Relaxed point defects in HgAgVO4 (Pnma)

Each is one defect in a periodic cell, named by the atoms that it adds and removes. Nearby atoms may have rearranged, and its site needn't be the most stable one. Unless it was free, the lattice is the bulk crystal's, which may come from another functional.

One O vacancy (Ag16Hg16O63V16, charge +2), loosely relaxed in r2SCAN:
111
Lattice="10.2169 -7.1677 0 -10.2169 -7.1677 0 0 -7.1677 -10.8935" pbc="T T T"
Hg -0.034 -18.011 -10.868
Ag 6.618 -16.116 -10.878
Ag -3.511 -16.107 -10.764
Hg 0.026 -14.373 -10.83
V 6.9 -12.596 -10.781
V -3.352 -12.509 -10.596
O -1.588 -19.828 -10.525
O -1.647 -12.55 -10.342
O 6.183 -13.986 -10.027
O 6.332 -11.16 -10.006
O -4.084 -13.93 -9.864
O -3.965 -11.026 -9.888
O -1.381 -8.844 -9.83
O -1.39 -16.154 -9.557
O 3.713 -9.124 -9.395
O 3.638 -16.226 -9.348
O -8.636 -14.146 -9.246
O 0.98 -11.289 -9.126
O 1.197 -14.121 -9.044
O 0.698 -18.721 -8.893
O 3.486 -12.49 -8.637
V 1.76 -12.627 -8.364
Ag 1.437 -16.433 -8.291
Hg 5.032 -14.34 -8.257
Ag 8.224 -12.031 -8.215
Hg 5.063 -10.737 -8.189
Ag 1.654 -9.21 -8.215
V -1.587 -8.573 -8.173
V 0.747 -5.945 -8.16
Hg -5.097 -14.304 -8.104
Hg -4.988 -10.665 -8.113
Ag -1.387 -12.261 -8.01
V -1.805 -16.059 -7.895
O -0.796 -6.952 -7.783
O -3.531 -16.191 -7.664
O -3.236 -8.628 -7.707
O -0.795 -9.848 -7.35
O -1.244 -14.566 -7.235
O -1.079 -17.41 -7.06
O -3.568 -12.412 -6.996
O 6.379 -12.498 -6.901
O 1.366 -12.555 -6.688
O 1.506 -5.764 -6.676
O -6.216 -10.439 -6.459
O 3.982 -14.713 -6.425
O 3.993 -7.484 -6.417
O 3.838 -10.331 -6.329
O 1.634 -16.16 -5.952
O 1.535 -8.809 -5.821
V -6.874 -8.98 -5.706
Ag 3.555 -12.549 -5.557
V 3.286 -8.879 -5.614
Hg -0.002 -14.329 -5.477
Ag -6.74 -12.509 -5.496
Hg 0.025 -10.709 -5.478
Ag -3.544 -8.923 -5.425
V 6.874 -12.569 -5.253
V -3.241 -12.447 -5.306
Ag 6.581 -8.913 -5.313
Hg -0.104 -7.238 -5.273
Hg -0.047 -3.563 -5.28
O -1.511 -12.413 -4.991
O -1.589 -5.546 -5.046
O -3.913 -13.863 -4.617
O -3.932 -11.025 -4.578
O 6.345 -11.127 -4.461
O -4.038 -6.795 -4.526
O -1.421 -16.075 -4.237
O -1.386 -8.903 -4.205
O -6.479 -8.99 -4.039
O 3.759 -8.875 -3.969
O 1.178 -13.997 -3.688
O 1.181 -11.133 -3.658
O 1.141 -4.022 -3.612
O 1.237 -6.869 -3.461
O 3.539 -12.565 -3.182
O 3.572 -5.404 -3.151
V 1.804 -12.568 -2.938
Ag -8.592 -8.975 -2.856
Hg -5.04 -10.758 -2.754
Ag 1.575 -9.033 -2.752
V 1.841 -5.418 -2.82
Ag -1.527 -12.526 -2.652
Hg 5.092 -10.738 -2.72
Hg -5.16 -7.222 -2.717
Hg 5.1 -7.137 -2.731
V 8.378 -8.925 -2.575
Ag -1.636 -5.394 -2.615
V -1.777 -8.915 -2.509
O 6.632 -8.879 -2.323
O -3.497 -8.904 -2.228
O -1.229 -3.214 -1.858
O -1.158 -14.692 -1.845
O -1.151 -10.356 -1.812
O -1.12 -7.507 -1.736
O -3.736 -12.583 -1.559
O -3.724 -5.36 -1.361
O 1.392 -12.574 -1.26
O 1.446 -5.371 -1.147
O 3.974 -10.479 -0.87
O -6.168 -10.43 -0.938
O -6.234 -7.59 -0.857
O 3.87 -7.644 -0.872
O 1.622 -1.926 -0.515
O 1.528 -9.142 -0.392
V -6.874 -9.058 -0.179
Hg -10.025 -7.199 -0.152
Ag -6.552 -5.445 -0.221
V 3.264 -9.063 -0.132
Ag 3.634 -5.438 -0.095
Hg -0.02 -3.639 -0.11

One Ag vacancy (Ag15Hg16O64V16, charge -1), loosely relaxed in r2SCAN:
111
Lattice="10.2169 -7.1677 0 -10.2169 -7.1677 0 0 -7.1677 -10.8935" pbc="T T T"
Ag -3.55 -16.138 -10.805
Ag 6.674 -16.134 -10.806
Hg -0.055 -14.338 -10.815
V -3.323 -12.549 -10.765
Hg -0.059 -10.757 -10.813
O -1.598 -12.552 -10.716
V 6.895 -12.553 -10.742
O -1.591 -19.719 -10.494
O -3.913 -13.98 -9.996
O 6.259 -13.976 -9.996
O -3.912 -11.121 -9.994
O 6.255 -11.131 -9.996
O -1.354 -16.196 -9.685
O -1.351 -8.91 -9.683
O 3.715 -16.119 -9.383
O 3.715 -8.966 -9.382
O 1.171 -18.287 -9.09
O -9.047 -13.963 -9.089
O 1.183 -13.969 -9.063
O 1.182 -11.116 -9.061
O -6.668 -12.541 -8.635
O 3.542 -12.541 -8.603
V -8.394 -12.542 -8.352
V 1.805 -12.543 -8.324
Ag 1.551 -16.133 -8.226
Hg -5.046 -14.321 -8.163
Hg 5.106 -14.346 -8.171
Ag 8.613 -12.553 -8.159
Hg -5.046 -10.77 -8.161
Hg 5.106 -10.747 -8.169
Ag 1.548 -8.952 -8.228
V -1.768 -16.204 -8.002
V -1.768 -8.903 -7.999
O -3.507 -16.151 -7.729
O -3.507 -8.955 -7.728
O -1.165 -17.656 -7.265
O -1.045 -14.871 -7.256
O -1.046 -10.236 -7.253
O -1.167 -7.451 -7.264
O 6.475 -12.552 -6.944
O -3.89 -12.548 -6.894
O -8.783 -12.543 -6.677
O 1.433 -12.543 -6.643
O -6.226 -10.369 -6.351
O 3.991 -7.539 -6.355
O 3.958 -14.702 -6.348
O 3.958 -10.375 -6.346
O 1.601 -16.145 -5.876
O 1.6 -8.933 -5.878
V -6.894 -8.962 -5.609
V 3.324 -8.946 -5.611
Hg -0.001 -14.31 -5.479
Ag -6.607 -12.539 -5.533
Ag 3.597 -12.54 -5.523
Hg 0.002 -10.783 -5.478
Hg -0.006 -7.16 -5.452
Hg -0.005 -3.598 -5.455
Ag -3.542 -8.973 -5.376
Ag 6.678 -8.959 -5.381
V -3.34 -12.551 -5.276
V 6.883 -12.553 -5.269
O -1.607 -12.549 -5.073
O -1.614 -5.386 -4.968
O -3.939 -13.98 -4.501
O -3.942 -11.123 -4.5
O 6.229 -11.125 -4.547
O -3.988 -6.811 -4.543
O -1.399 -8.958 -4.229
O 8.816 -8.976 -4.23
O -6.498 -8.96 -3.928
O 3.717 -8.951 -3.93
O 1.12 -13.963 -3.651
O 1.123 -11.115 -3.65
O 1.13 -6.797 -3.635
O 1.131 -3.942 -3.639
O 3.497 -12.54 -3.177
O 3.506 -5.372 -3.178
V 1.773 -12.539 -2.914
V 1.778 -5.369 -2.899
Ag -8.685 -8.956 -2.791
Ag 1.533 -8.954 -2.791
Ag -1.572 -12.554 -2.701
Hg -5.122 -10.75 -2.715
Hg 5.096 -10.745 -2.717
Hg -5.122 -7.179 -2.713
Hg 5.095 -7.173 -2.715
V -1.793 -8.977 -2.555
V 8.422 -8.96 -2.556
Ag -1.553 -5.385 -2.608
O -3.522 -8.964 -2.267
O 6.693 -8.97 -2.267
O -1.147 -14.693 -1.837
O -1.147 -10.414 -1.836
O -1.13 -7.573 -1.81
O -1.134 -3.197 -1.81
O -3.734 -12.551 -1.518
O -3.862 -5.382 -1.52
O 1.382 -12.542 -1.238
O 1.389 -5.37 -1.231
O -6.26 -10.389 -0.897
O 3.937 -10.369 -0.9
O -6.285 -7.543 -0.896
O 3.955 -7.522 -0.897
O 1.573 -8.93 -0.433
O 1.571 -1.819 -0.432
V -6.918 -8.971 -0.156
V 3.302 -8.944 -0.159
Ag -6.646 -5.371 -0.086
Ag 3.506 -5.372 -0.06
Hg 0.01 -10.758 -0.014
Hg -10.21 -7.172 -0.011

One Hg vacancy (Ag16Hg15O64V16, charge -2), loosely relaxed in r2SCAN:
111
Lattice="10.2169 -7.1677 0 -10.2169 -7.1677 0 0 -7.1677 -10.8935" pbc="T T T"
Hg 0.001 -14.336 -10.892
Ag -6.733 -12.566 -10.871
Hg -0.034 -10.606 -10.881
Ag -3.557 -16.16 -10.822
V -3.3 -12.541 -10.762
V 6.869 -12.555 -10.708
O -1.659 -19.656 -10.462
O -1.573 -12.531 -10.479
O -3.942 -13.973 -10.031
O 6.251 -14.004 -9.958
O -3.966 -11.139 -10.032
O 6.181 -11.133 -9.982
O -1.401 -16.108 -9.69
O -1.558 -9.158 -9.609
O 3.75 -8.937 -9.403
O 3.698 -16.136 -9.346
O 1.16 -18.285 -9.08
O 1.117 -13.944 -9.067
O 1.099 -11.087 -9.048
O 1.242 -6.744 -8.899
O 3.485 -12.52 -8.619
O -6.626 -12.489 -8.531
Ag 1.357 -8.895 -8.424
V -8.388 -12.502 -8.255
V 1.764 -12.517 -8.335
Ag 1.479 -16.133 -8.25
Hg -5.11 -14.335 -8.211
Hg 5.095 -14.347 -8.18
Ag 8.777 -12.634 -8.157
Hg -5.113 -10.741 -8.172
Hg 5.093 -10.737 -8.172
Ag -1.571 -12.614 -8.136
V -1.797 -16.143 -8.019
V -1.865 -9.06 -7.95
O -3.529 -16.11 -7.736
O -3.593 -9.034 -7.632
O -1.178 -17.59 -7.325
O -1.125 -14.741 -7.254
O -1.168 -7.614 -7.286
O -1.206 -10.478 -7.195
O 6.536 -12.593 -6.969
O -3.691 -12.565 -6.937
O 1.38 -12.541 -6.661
O -8.854 -12.443 -6.567
O 3.956 -14.688 -6.37
O 3.972 -10.36 -6.366
O 3.975 -7.513 -6.361
O -6.273 -10.356 -6.295
O 1.596 -8.92 -5.951
O 1.564 -16.1 -5.887
Ag 3.587 -12.533 -5.594
V -6.924 -8.929 -5.597
V 3.309 -8.932 -5.638
Ag -6.637 -12.533 -5.514
Hg 0.025 -7.156 -5.503
Hg -0.025 -14.344 -5.396
Hg 0.001 -10.75 -5.447
Hg 10.217 -10.75 -5.447
Ag 6.638 -8.968 -5.383
V -3.309 -12.568 -5.258
V 6.924 -12.571 -5.298
Ag -3.585 -8.966 -5.302
O -1.564 -5.401 -5.01
O -1.596 -12.579 -4.946
O 6.273 -11.144 -4.599
O -3.975 -13.988 -4.538
O -3.972 -11.14 -4.529
O -3.956 -6.813 -4.526
O -1.362 -16.223 -4.33
O -1.377 -8.959 -4.234
O 3.691 -8.932 -3.96
O -6.538 -8.907 -3.926
O 1.209 -11.021 -3.7
O 1.165 -13.885 -3.611
O 1.122 -6.759 -3.642
O 1.18 -3.91 -3.571
O 3.593 -12.47 -3.264
O 3.529 -5.394 -3.161
V 1.865 -12.442 -2.947
V 1.797 -5.359 -2.877
Ag 1.571 -8.885 -2.76
Hg -5.094 -10.764 -2.725
Hg 5.114 -10.762 -2.723
Ag -8.781 -8.865 -2.74
Hg -5.096 -7.157 -2.716
Hg 5.109 -7.167 -2.687
V -1.762 -8.986 -2.56
V 8.388 -9 -2.642
Ag -1.477 -5.376 -2.646
Ag -1.364 -12.611 -2.474
O 6.626 -9.012 -2.366
O -3.484 -8.981 -2.278
O -1.242 -14.761 -1.992
O -1.099 -10.419 -1.85
O -1.114 -7.561 -1.826
O -1.162 -3.219 -1.821
O -3.752 -12.568 -1.494
O -3.697 -5.369 -1.55
O 1.56 -12.345 -1.287
O 1.401 -5.394 -1.207
O -6.183 -10.37 -0.915
O 3.967 -10.365 -0.866
O -6.251 -7.499 -0.937
O 3.945 -7.532 -0.863
O 1.576 -8.971 -0.417
O 1.657 -1.848 -0.434
V -6.87 -8.948 -0.19
V 3.303 -8.964 -0.134
Ag 3.558 -5.344 -0.076
Hg 0.033 -10.898 -0.018
Ag 6.735 -8.939 -0.025

One Hg vacancy (Ag16Hg15O64V16, charge -1, atomic moments summing to 1 μB), relaxed in r2SCAN:
111
Lattice="10.2169 -7.1677 0 -10.2169 -7.1677 0 0 -7.1677 -10.8935" pbc="T T T"
Hg 0.012 -18.022 -10.878
Ag 6.813 -16.126 -10.885
Ag -3.563 -16.179 -10.796
V -3.285 -12.537 -10.753
V 6.88 -12.566 -10.702
O -1.556 -12.515 -10.467
O -1.647 -19.645 -10.44
O -3.919 -13.973 -10.018
O 6.269 -14.03 -9.97
O 6.161 -11.158 -9.981
O -3.954 -11.128 -10.035
O -1.383 -16.145 -9.693
O -1.509 -9.145 -9.587
O 3.669 -16.13 -9.357
O 3.717 -8.929 -9.402
O 1.162 -18.291 -9.053
O 1.09 -13.905 -9.072
O 1.114 -11.034 -9.021
O 1.226 -6.755 -8.868
O -6.623 -12.484 -8.565
O 3.483 -12.524 -8.636
Ag 1.328 -8.873 -8.535
Ag 1.469 -16.112 -8.262
V 1.766 -12.497 -8.334
Hg -5.096 -14.331 -8.221
Hg 5.101 -14.348 -8.194
V -8.375 -12.503 -8.237
Hg -5.121 -10.741 -8.187
Hg 5.084 -10.74 -8.171
Ag -1.571 -12.619 -8.118
Ag 8.757 -12.64 -8.125
V -1.787 -16.163 -8.017
V -1.86 -9.062 -7.932
O -3.517 -16.131 -7.748
O -3.59 -9.047 -7.641
O -1.166 -17.606 -7.314
O -1.113 -14.756 -7.264
O -1.182 -7.613 -7.26
O -1.204 -10.483 -7.178
O 6.542 -12.6 -6.962
O -3.619 -12.593 -6.902
O 1.407 -12.537 -6.661
O -8.795 -12.435 -6.55
O 3.967 -14.682 -6.38
O 3.964 -10.353 -6.373
O 3.998 -7.503 -6.386
O -6.251 -10.35 -6.301
O 1.582 -8.892 -6.046
O 1.571 -16.097 -5.902
V 3.287 -8.913 -5.678
Ag 3.639 -12.532 -5.601
V -6.918 -8.924 -5.609
Ag -6.577 -12.528 -5.509
Hg 0.025 -7.157 -5.49
Hg -0.026 -14.345 -5.408
Hg -10.215 -10.752 -5.448
Hg 0 -10.751 -5.449
Ag 6.576 -8.974 -5.387
V 6.918 -12.577 -5.287
Ag -3.64 -8.97 -5.297
V -3.288 -12.588 -5.218
O -1.571 -5.404 -4.994
O -1.583 -12.61 -4.849
O 6.251 -11.152 -4.592
O -3.998 -13.998 -4.511
O -3.966 -11.148 -4.522
O -3.965 -6.82 -4.517
O 8.794 -9.072 -4.347
O -1.409 -8.965 -4.234
O 3.621 -8.908 -3.994
O -6.543 -8.9 -3.934
O 1.204 -11.018 -3.721
O 1.183 -13.888 -3.639
O 1.112 -6.745 -3.633
O 1.167 -3.896 -3.582
O 3.59 -12.456 -3.257
O 3.516 -5.373 -3.148
V 1.861 -12.44 -2.967
V 1.787 -5.34 -2.878
Ag -8.756 -8.859 -2.77
Ag 1.571 -8.882 -2.781
Hg -5.084 -10.762 -2.725
Hg 5.121 -10.761 -2.708
V 8.377 -9.001 -2.66
Hg -5.1 -7.154 -2.702
Hg 5.095 -7.171 -2.675
V -1.768 -9.006 -2.562
Ag -1.469 -5.39 -2.634
Ag -1.326 -12.63 -2.359
O -3.483 -8.977 -2.259
O 6.624 -9.015 -2.33
O -1.221 -14.749 -2.034
O -1.115 -10.469 -1.874
O -1.089 -7.598 -1.824
O -1.161 -3.212 -1.841
O -3.715 -12.575 -1.493
O -3.67 -5.372 -1.539
O 1.509 -12.357 -1.311
O 1.383 -5.357 -1.203
O 3.955 -10.374 -0.862
O -6.161 -10.345 -0.915
O -6.268 -7.473 -0.925
O 3.917 -7.53 -0.877
O 1.648 -1.858 -0.455
O 1.555 -8.989 -0.43
V -6.879 -8.937 -0.193
V 3.284 -8.965 -0.143
Ag 3.564 -5.324 -0.099
Hg 0 -7.167 -0.001
Ag -6.814 -5.376 -0.011
Hg -0.012 -3.48 -0.016

One V vacancy (Ag16Hg16O64V15, charge -5), relaxed in r2SCAN:
111
Lattice="10.2169 -7.1677 0 -10.2169 -7.1677 0 0 -7.1677 -10.8935" pbc="T T T"
Ag -3.666 -16.206 -10.874
Hg 0.059 -10.747 -10.81
Hg 0.09 -14.353 -10.723
O -1.387 -12.564 -10.633
V 6.963 -12.566 -10.631
O -1.556 -19.757 -10.51
Ag -7.34 -12.477 -10.492
O -3.794 -13.952 -10.32
O -3.775 -11.151 -10.312
O 6.369 -14.004 -9.851
O 6.394 -11.133 -9.833
O -1.514 -9.184 -9.76
O -1.532 -15.881 -9.747
O -8.735 -14.227 -9.666
O 1.194 -18.203 -9.488
O 3.737 -16.096 -9.327
O 3.738 -9.041 -9.31
O 0.969 -11.379 -8.856
O 1.232 -14.16 -8.769
O 3.536 -12.54 -8.667
O -6.117 -12.504 -8.533
Ag 9.881 -12.621 -8.444
Ag -1.49 -12.498 -8.281
Hg 5.048 -14.36 -8.166
Hg -4.975 -14.242 -8.2
V 1.834 -12.676 -8.194
Hg -4.926 -10.806 -8.173
V -1.937 -15.993 -8.08
Hg 5.05 -10.726 -8.145
V -1.899 -9.028 -8.098
Ag 1.444 -16.861 -7.893
Ag 1.506 -8.089 -7.869
O -3.707 -15.937 -7.762
O -3.661 -9.113 -7.747
O -1.36 -17.432 -7.451
O -1.32 -7.56 -7.521
O -1.245 -14.633 -7.254
Ag -7.769 -12.493 -7.181
O -1.192 -10.36 -7.243
O -3.397 -12.519 -6.919
O 6.206 -12.523 -6.817
O 1.535 -12.609 -6.479
O 3.936 -14.783 -6.34
O 3.895 -10.327 -6.314
O -6.282 -10.414 -6.16
O 0.565 -5.364 -6.248
O 4.016 -7.537 -6.141
O 1.552 -16.191 -5.798
O 1.561 -8.827 -5.834
Hg 0.048 -14.355 -5.556
Hg 0.112 -10.732 -5.606
Ag 3.703 -12.556 -5.54
V -6.915 -9.006 -5.518
V 3.306 -8.911 -5.508
Ag 6.463 -9.003 -5.384
Ag -3.748 -8.871 -5.371
Hg 9.994 -10.769 -5.303
Hg -0.226 -7.113 -5.287
V -3.134 -12.521 -5.244
V 6.632 -12.523 -5.16
O -1.427 -12.52 -4.897
O -1.894 -5.351 -4.871
O -3.779 -13.97 -4.544
O -3.794 -11.071 -4.548
O 6.021 -11.06 -4.446
O -4.197 -6.815 -4.444
O 8.869 -9.085 -4.332
O -1.347 -8.783 -4.338
O 3.716 -8.981 -3.816
O -6.479 -8.936 -3.834
O 1.125 -14.014 -3.685
O 1.153 -11.066 -3.75
O 1.294 -6.781 -3.37
O 1.24 -3.994 -3.339
O 3.498 -12.551 -3.232
V 1.771 -12.534 -3.032
Hg 5.08 -7.155 -2.852
Hg -5.106 -10.735 -2.828
Ag 1.494 -9.013 -2.787
Ag -8.714 -8.919 -2.808
O 3.658 -5.359 -2.741
Ag -1.633 -12.542 -2.576
V 8.396 -8.999 -2.642
V -1.788 -8.885 -2.642
Ag -1.221 -5.38 -2.643
V 1.895 -5.386 -2.607
Hg 5.013 -10.778 -2.537
Hg -5.204 -7.139 -2.523
O -3.5 -8.923 -2.396
O 6.683 -8.943 -2.416
O -1.179 -14.739 -1.875
O -1.148 -10.336 -1.915
O -1.16 -7.544 -1.836
O -3.562 -5.38 -1.808
O -1.229 -3.199 -1.849
O -3.731 -12.548 -1.403
O 1.369 -12.499 -1.404
O 1.41 -5.42 -0.938
O 3.846 -10.46 -0.78
O -5.874 -10.244 -0.797
O 4.302 -7.642 -0.81
O -6.405 -7.479 -0.788
O 1.721 -8.618 -0.508
O 1.734 -2.247 -0.544
Hg -10.148 -7.333 -0.186
Hg -0.018 -10.594 -0.15
V -6.853 -9.003 -0.085
V 3.385 -8.922 -0.101
V -3.144 -5.387 -0.125
Ag 3.819 -5.356 -0.087
Ag 6.551 -8.917 0.001

One V vacancy (Ag16Hg16O64V15, charge -4, atomic moments summing to 1 μB), loosely relaxed in r2SCAN:
111
Lattice="10.2169 -7.1677 0 -10.2169 -7.1677 0 0 -7.1677 -10.8935" pbc="T T T"
Ag -3.636 -16.206 -10.866
Hg 0.045 -10.749 -10.809
Hg 0.079 -14.364 -10.696
O -1.415 -12.554 -10.597
V 6.976 -12.593 -10.599
Ag -7.375 -12.457 -10.491
O -1.542 -19.837 -10.385
O -3.817 -13.947 -10.278
O -3.797 -11.134 -10.262
O 6.303 -14.016 -9.859
O -8.577 -14.307 -9.797
O 6.414 -11.148 -9.825
O -1.491 -9.16 -9.756
O -1.513 -15.887 -9.725
O 1.072 -18.34 -9.394
O 3.715 -16.163 -9.319
O 3.754 -9.027 -9.32
O 0.969 -11.402 -8.872
O 1.258 -14.187 -8.772
O -6.244 -12.486 -8.656
O 3.539 -12.535 -8.663
Ag 9.766 -12.625 -8.366
Hg -5.056 -14.249 -8.264
V 1.837 -12.687 -8.197
Ag -1.519 -12.474 -8.243
Hg -4.973 -10.785 -8.209
V -1.93 -15.967 -8.054
Hg 5.052 -14.368 -8.147
Hg 5.082 -10.724 -8.147
V -1.869 -9.011 -8.091
Ag 1.441 -16.786 -7.966
Ag 1.554 -8.072 -7.942
O -3.695 -15.92 -7.758
O -3.622 -9.098 -7.736
O -1.26 -7.543 -7.514
O -1.333 -17.388 -7.395
O -1.251 -14.591 -7.243
Ag -7.805 -12.485 -7.208
O -1.162 -10.346 -7.244
O -3.519 -12.499 -6.95
O 6.271 -12.518 -6.801
O 1.532 -12.612 -6.48
O 3.925 -14.782 -6.356
O 3.907 -10.31 -6.341
O 0.531 -5.372 -6.293
O -6.321 -10.427 -6.246
O 4.022 -7.511 -6.208
O 1.568 -8.807 -5.893
O 1.534 -16.175 -5.799
Ag 3.726 -12.541 -5.58
Hg 0.137 -10.726 -5.595
V -6.929 -9.02 -5.556
V 3.313 -8.885 -5.556
Hg 0.047 -14.33 -5.521
Ag 6.479 -8.981 -5.39
Ag -3.713 -8.864 -5.373
V -3.19 -12.503 -5.277
Hg 10.007 -10.751 -5.296
Hg -0.223 -7.122 -5.269
V 6.666 -12.513 -5.141
O -1.474 -12.495 -4.961
O -1.86 -5.334 -4.824
O -3.843 -11.063 -4.554
O -3.814 -13.942 -4.548
O 6.035 -11.048 -4.447
O -4.175 -6.81 -4.438
O -1.341 -16.207 -4.313
O -1.329 -8.804 -4.32
O -6.47 -8.969 -3.882
O 3.717 -8.952 -3.865
O 1.163 -11.072 -3.723
O 1.113 -13.98 -3.617
O 1.335 -6.798 -3.424
O 1.245 -4.011 -3.375
O 3.514 -12.545 -3.281
V 1.814 -12.516 -2.998
Hg -5.103 -10.733 -2.807
Ag 1.534 -9.005 -2.77
Ag -8.689 -8.926 -2.824
Hg 5.06 -7.15 -2.84
Ag -1.657 -12.536 -2.642
V 8.393 -8.97 -2.63
V -1.762 -8.9 -2.622
Ag -1.235 -5.382 -2.588
V 1.875 -5.403 -2.616
O 3.646 -5.359 -2.642
Hg 5.03 -10.763 -2.544
Hg -5.175 -7.15 -2.539
O -3.471 -8.932 -2.377
O 6.675 -8.915 -2.413
O -1.194 -14.706 -1.853
O -1.126 -10.36 -1.902
O -1.127 -7.56 -1.817
O -3.568 -5.365 -1.761
O -1.234 -3.174 -1.845
O -3.654 -12.562 -1.382
O 1.51 -12.445 -1.327
O 1.31 -5.459 -0.975
O 3.855 -10.511 -0.78
O -5.842 -10.231 -0.785
O 4.239 -7.679 -0.812
O -6.397 -7.489 -0.838
O 1.756 -2.302 -0.573
O 1.684 -8.732 -0.463
Hg -10.095 -7.328 -0.228
Hg -0.068 -10.644 -0.106
V -6.853 -8.997 -0.096
V 3.365 -8.975 -0.096
V -3.164 -5.375 -0.077
Ag 3.797 -5.357 -0.075
Ag 6.575 -8.917 -0.003

One interstitial O atom (Ag16Hg16O65V16, charge -2), loosely relaxed in r2SCAN:
113
Lattice="10.2169 -7.1677 0 -10.2169 -7.1677 0 0 -7.1677 -10.8935" pbc="T T T"
Ag -3.651 -16.14 -10.871
Ag 3.633 -12.527 -10.854
Hg -0.108 -17.87 -10.846
Hg -0.113 -7.222 -10.838
V -3.239 -12.558 -10.728
V 6.874 -12.554 -10.674
O -1.496 -12.542 -10.443
O -1.639 -19.718 -10.319
O -3.898 -13.981 -9.99
O 6.221 -13.998 -9.982
O -3.928 -11.148 -9.999
O 6.208 -11.129 -9.96
O -1.405 -16.043 -9.761
O -1.411 -9.108 -9.8
O 3.738 -16.121 -9.388
O 3.741 -8.94 -9.368
O 1.178 -18.268 -9.124
O -9.05 -13.952 -9.108
O 1.202 -13.958 -9.073
O 1.209 -11.117 -9.036
O -6.645 -12.534 -8.738
O 3.57 -12.541 -8.526
V -8.38 -12.525 -8.401
V 1.83 -12.545 -8.312
Ag 1.539 -8.949 -8.262
Ag 1.564 -16.118 -8.245
Hg -5.086 -14.324 -8.188
Hg -5.1 -10.768 -8.185
V -1.801 -16.089 -8.076
Hg 5.125 -14.354 -8.103
Ag -1.501 -12.553 -8.112
Hg 5.115 -10.738 -8.077
V -1.815 -9.034 -8.113
Ag 8.719 -12.541 -7.983
O -3.534 -16.111 -7.762
O -3.546 -9.017 -7.795
O -1.183 -7.597 -7.495
O -1.144 -17.508 -7.414
O -1.129 -14.704 -7.28
O -1.131 -10.396 -7.273
O -3.674 -12.56 -6.982
O 6.384 -12.554 -6.899
O -8.721 -12.509 -6.733
O 1.359 -12.561 -6.64
O 3.885 -14.839 -6.368
O -6.279 -10.476 -6.364
O 3.836 -10.213 -6.373
O 3.932 -7.409 -6.376
O 1.513 -16.289 -5.872
O 1.482 -8.734 -5.867
V -6.954 -9.076 -5.612
V 3.244 -8.797 -5.617
Hg 0.004 -14.368 -5.433
Ag -6.748 -12.527 -5.377
Ag 3.227 -12.538 -5.442
Hg -0.014 -10.724 -5.442
Ag -3.499 -9.016 -5.413
Ag 6.693 -8.925 -5.381
Hg -0.026 -7.151 -5.423
Hg -0.065 -3.602 -5.382
V -3.294 -12.556 -5.302
V 6.932 -12.567 -5.26
O -1.334 -5.434 -5.313
O -1.567 -12.565 -4.993
O -3.958 -13.971 -4.568
O -3.94 -11.13 -4.586
O 7.019 -10.993 -4.553
O -3.284 -6.967 -4.526
O 5.066 -12.52 -4.288
O -1.266 -16.066 -4.225
O -1.297 -9.027 -4.211
O -6.498 -9.046 -3.952
O 3.712 -8.831 -3.967
O 1.301 -11.082 -3.755
O 1.337 -13.987 -3.738
O 1.265 -6.764 -3.452
O 1.228 -3.963 -3.504
O 3.631 -5.334 -3.053
Hg 5.067 -10.816 -2.943
Hg -5.171 -7.075 -2.921
V 1.559 -12.531 -2.788
Ag 1.527 -8.976 -2.805
Ag -8.664 -8.934 -2.781
Ag -1.581 -5.392 -2.797
Ag -1.613 -12.552 -2.657
Hg -5.074 -10.72 -2.692
Hg 5.138 -7.165 -2.683
V 1.883 -5.349 -2.741
V 8.355 -9.025 -2.602
V -1.866 -8.906 -2.586
O 6.595 -9.018 -2.409
O -3.622 -8.914 -2.366
O 3.143 -12.509 -2.207
O -1.207 -7.491 -1.852
O -1.226 -3.278 -1.876
O -1.3 -10.292 -1.755
O 8.914 -7.648 -1.753
O -3.685 -12.541 -1.477
O -3.638 -5.396 -1.479
O 0.498 -12.546 -1.428
O 1.416 -5.333 -1.062
O 4.154 -10.178 -0.968
O -6.109 -7.701 -0.957
O 3.887 -7.429 -0.874
O -6.314 -10.451 -0.848
O 1.593 -9.004 -0.456
O 1.576 -1.752 -0.428
V -6.891 -8.986 -0.153
V 3.336 -8.91 -0.175
Hg 0.049 -7.164 -0.056
Ag -6.462 -5.35 -0.068
Hg 0.041 -3.59 -0.052
Ag 6.56 -8.992 -0.012
